Relaxed structures: BaLa3As3S

In BaLa3As3S, every Ba atom was replaced by Ca, Sr or Pb. Each began in the structure of BaLa3As3S, and the atoms and the lattice relaxed within its symmetry.

BaLa3As3S (P-6m2), unstable to distortion according to a learned potential, relaxed in PBEsol:
{"group": "P-6m2", "cell": {"a": 5.147, "c": 11.772}, "sites": [["As", "1a", 0, 0, 0], ["As", "2i", "2/3", "1/3", 0.2617], ["Ba", "1d", "1/3", "2/3", 0.5], ["La", "1e", "2/3", "1/3", 0], ["La", "2g", 0, 0, 0.2558], ["S", "1b", 0, 0, 0.5]]}
